Relaxed structures from a DFT study of MoF6 adsorbed on hydroxylated α-Al2O3(0001), with 15.3 bridging OH per nm²

They can include metastable forms and reference structures, such as a clean host or a free molecule. Learned potentials proposed many of the starting structures, and made any amorphous part.

A slab (Al49F6H21MoO84), relaxed in r2SCAN+rVV10 with the first 35 atoms held:
161
Lattice="12.5758 0 0 -6.2879 10.891 0 0 0 28" pbc="T T F"
Al 0.001 0 5
Al 8.085 1.556 5
Al 3.594 3.112 5
Al -0.897 4.668 5
Al 7.187 6.224 5
Al 2.696 7.78 5
Al -1.796 9.335 5
O 11.002 0.59 5.137
O 1.299 1.069 5.137
O 3.871 1.453 5.137
O 6.511 2.146 5.137
O 9.383 2.625 5.137
O -0.621 3.009 5.137
O 2.019 3.702 5.137
O 4.892 4.181 5.137
O 7.464 4.565 5.137
O -2.472 5.258 5.137
O 0.401 5.737 5.137
O 2.972 6.121 5.137
O 5.612 6.814 5.137
O -4.091 7.293 5.137
O -1.519 7.677 5.137
O 1.121 8.369 5.137
O 3.994 8.848 5.137
O 6.565 9.233 5.137
O -3.37 9.925 5.137
O -0.498 10.404 5.137
O 2.074 10.789 5.137
Al 5.391 1.038 6.002
Al 0.899 2.594 6.002
Al 8.984 4.149 6.002
Al 4.492 5.705 6.002
Al 0.001 7.261 6.002
Al -4.49 8.817 6.002
Al 3.594 10.373 6.002
Al 2.696 0.521 6.279
Al 10.778 2.076 6.278
Al 6.289 3.632 6.283
Al 1.799 5.188 6.279
Al -2.695 6.741 6.283
Al 5.39 8.296 6.282
Al 0.902 9.854 6.28
O 4.28 0.06 7.285
O 6.786 0.553 7.284
O 9.595 0.93 7.277
O -0.224 1.623 7.268
O 2.297 2.115 7.275
O 5.105 2.484 7.279
O 7.869 3.178 7.278
O 10.38 3.673 7.275
O 0.611 4.046 7.278
O 3.377 4.731 7.277
O 5.893 5.226 7.279
O 8.7 5.604 7.278
O -1.113 6.292 7.28
O 1.4 6.779 7.274
O 4.211 7.153 7.277
O 6.975 7.847 7.281
O -3.092 8.349 7.291
O -0.278 8.716 7.285
O 2.481 9.397 7.28
O 4.99 9.892 7.273
O -4.767 10.271 7.291
Al 12.561 0 8.142
Al -1.784 9.334 8.147
Al 8.088 1.557 8.15
Al 3.593 3.115 8.153
Al -0.907 4.67 8.155
Al 7.19 6.224 8.158
Al 2.703 7.77 8.152
Al 5.398 1.04 8.613
Al 0.88 2.62 8.593
Al 8.98 4.15 8.616
Al 4.498 5.698 8.618
Al 0.008 7.248 8.612
Al -4.491 8.818 8.621
Al 3.586 10.365 8.614
O 1.066 0.98 9.42
O 8.354 0.115 9.466
O 11.175 0.469 9.467
O 3.867 1.642 9.458
O 6.703 2.034 9.458
O 9.199 2.514 9.46
O -0.631 3.232 9.459
O 2.21 3.572 9.462
O 4.71 4.059 9.46
O 7.468 4.793 9.466
O -2.288 5.145 9.466
O 0.222 5.622 9.465
O 2.978 6.333 9.462
O 5.804 6.701 9.466
O 8.309 7.195 9.472
O -1.524 7.896 9.452
O 1.32 8.246 9.451
O 3.816 8.735 9.463
O 6.564 9.461 9.456
O -3.15 9.852 9.517
O -0.692 10.308 9.517
Al 2.595 0.567 10.262
Al 10.774 2.067 10.393
Al 6.301 3.637 10.406
Al 1.811 5.167 10.395
Al -2.692 6.729 10.411
Al 5.398 8.292 10.395
Al 0.933 9.826 10.383
Al 12.544 0.011 10.726
Al 8.06 1.58 10.717
Al 3.606 3.112 10.739
Al -0.913 4.678 10.726
Al 7.171 6.244 10.737
Al 2.687 7.783 10.727
Al -1.769 9.288 10.718
O 5.149 2.671 11.533
O -0.22 8.827 11.523
O -4.721 10.464 11.494
O 6.899 0.443 11.6
O 9.587 1.089 11.567
O -0.426 1.536 11.613
O 2.531 1.912 11.55
H 0.302 2.178 11.644
O 7.673 3.096 11.619
O 10.524 3.55 11.598
O 0.629 4.183 11.566
O 3.167 4.626 11.624
O 6.035 5.123 11.598
O 8.712 5.779 11.579
O -1.317 6.196 11.618
O 1.556 6.652 11.602
O 4.226 7.321 11.568
O 6.773 7.773 11.621
O -2.932 8.244 11.598
H 7.531 8.38 11.645
O 2.283 9.318 11.609
O 5.153 9.776 11.616
H 8.432 3.701 11.661
H 3.928 5.229 11.676
H -0.569 6.813 11.666
H 3.035 9.931 11.657
H 5.388 0.365 11.81
O -1.808 10.795 12.08
H -4.549 10.561 12.436
H 7.189 0.185 12.485
H 9.741 1.314 12.485
H 2.644 1.754 12.496
H 5.327 2.623 12.474
H -1.716 3.294 12.459
H 0.797 4.424 12.477
H 6.329 4.83 12.463
H 8.884 6.005 12.493
H 1.905 6.395 12.459
H 4.395 7.539 12.484
H -2.659 8.058 12.504
H -0.022 8.928 12.459
H 5.511 9.506 12.466
F -3.65 10.084 13.883
F 5.478 1.427 13.975
F -1.793 8.834 14.04
F -0.019 10.211 13.991
Mo -1.872 10.744 14.03
F 3.222 1.354 14.117
F -1.834 10.721 15.86
